Relaxed crystal structures

La2YIr (Pnma), relaxed in r2SCAN:
{"group": "Pnma", "cell": {"a": 7.353, "b": 10.255, "c": 6.452}, "sites": [["La", "8d", 0.1703, 0.0698, 0.1787], ["Y", "4c", 0.0415, 0.25, 0.6602], ["Ir", "4c", 0.3753, 0.25, 0.4419]]}

Y4Ir3 (I4/mmm), relaxed in r2SCAN:
{"group": "I4/mmm", "cell": {"a": 3.394, "c": 27.388}, "sites": [["Ir", "2a", 0, 0, 0], ["Ir", "4e", 0, 0, 0.1292], ["Y", "4e", 0, 0, 0.4369], ["Y", "4e", 0, 0, 0.3121]]}

La2Ir (R-3m), relaxed in r2SCAN:
{"group": "R-3m", "cell": {"a": 4.295, "c": 18.582}, "sites": [["Ir", "3a", 0, 0, 0], ["La", "6c", 0, 0, 0.2545]]}

La2Ir (R-3m), relaxed in revTPSS:
{"group": "R-3m", "cell": {"a": 4.324, "c": 16.993}, "sites": [["Ir", "3a", 0, 0, 0], ["La", "6c", 0, 0, 0.2498]]}

Y2Ir (Fm-3m), relaxed in r2SCAN:
{"group": "Fm-3m", "cell": {"a": 6.781}, "sites": [["Y", "8c", 0.25, 0.25, 0.25], ["Ir", "4a", 0, 0, 0]]}

La2Ir (Fm-3m), relaxed in r2SCAN:
{"group": "Fm-3m", "cell": {"a": 7.085}, "sites": [["La", "8c", 0.25, 0.25, 0.25], ["Ir", "4a", 0, 0, 0]]}

La3YIr2 (R-3m), relaxed in r2SCAN:
{"group": "R-3m", "cell": {"a": 8.562, "c": 17.818}, "sites": [["Ir", "3a", 0, 0, 0], ["Ir", "9e", 0.5, 0, 0], ["Y", "6c", 0, 0, 0.2581], ["La", "18h", 0.4995, 0.5005, 0.252]]}

La5YIr3 (Cm), relaxed in r2SCAN:
{"group": "Cm", "cell": {"a": 7.42, "b": 12.871, "c": 6.51, "beta": 112.5}, "sites": [["Ir", "2a", 0, 0, 0], ["Ir", "4b", -0.0058, 0.3337, -0.018], ["Y", "2a", 0.7331, 0, 0.2137], ["La", "4b", 0.746, 0.3313, 0.2281], ["La", "2a", 0.2454, 0, 0.7442], ["La", "4b", 0.25, 0.3381, 0.7474]]}

La2Ir (P-3m1), relaxed in r2SCAN:
{"group": "P-3m1", "cell": {"a": 4.249, "c": 6.822}, "sites": [["Ir", "1a", 0, 0, 0], ["La", "2d", "1/3", "2/3", 0.2179]]}

La3Ir2 (R-3m), relaxed in r2SCAN:
{"group": "R-3m", "cell": {"a": 4.219, "c": 30.818}, "sites": [["La", "3a", 0, 0, 0], ["Ir", "6c", 0, 0, 0.3905], ["La", "6c", 0, 0, 0.2307]]}

La2Ir (Pnma), relaxed in revTPSS:
{"group": "Pnma", "cell": {"a": 13.546, "b": 4.259, "c": 6.793}, "sites": [["La", "4c", 0.0063, 0.25, 0.2374], ["La", "4c", 0.2436, 0.25, 0.9305], ["Ir", "4c", 0.3727, 0.25, 0.5933]]}

La5YIr3 (Cm), relaxed in r2SCAN:
{"group": "Cm", "cell": {"a": 23.672, "b": 4.331, "c": 7.508, "beta": 133.7}, "sites": [["Ir", "2a", 0.0275, 0, 0.1228], ["Ir", "2a", 0.335, 0, 0.9998], ["Ir", "2a", 0.6488, 0, 0.894], ["Y", "2a", 0.1706, 0, 0.6906], ["La", "2a", 0.8469, 0, 0.7854], ["La", "2a", 0.5012, 0, 0.8276], ["La", "2a", 0.5079, 0, 0.3346], ["La", "2a", 0.823, 0, 0.2183], ["La", "2a", 0.1747, 0, 0.1904]]}

La5YIr3 (Cm), relaxed in r2SCAN:
{"group": "Cm", "cell": {"a": 20.437, "b": 4.276, "c": 6.768, "beta": 96.21}, "sites": [["Ir", "2a", 0.9126, 0, 0.0557], ["Ir", "2a", 0.5871, 0, 0.934], ["Ir", "2a", 0.2523, 0, 0.4878], ["Y", "2a", 0.8263, 0, 0.3559], ["La", "2a", 0.6733, 0, 0.6222], ["La", "2a", 0.3384, 0, 0.8607], ["La", "2a", 0.163, 0, 0.128], ["La", "2a", 0.4909, 0, 0.2298], ["La", "2a", 0.0075, 0, 0.762]]}

La2Ir (C2/m), no spin, relaxed in r2SCAN:
{"group": "C2/m", "cell": {"a": 11.834, "b": 13.582, "c": 7.405, "beta": 104.99}, "sites": [["Ir", "4i", 0.187, 0, 0.2189], ["Ir", "8j", 0.2092, 0.1713, 0.7302], ["La", "4i", 0.0841, 0, 0.829], ["La", "4i", 0.3237, 0, 0.5884], ["La", "8j", 0.1099, 0.2, 0.3498], ["La", "8j", 0.1572, 0.3567, 0.8962]]}
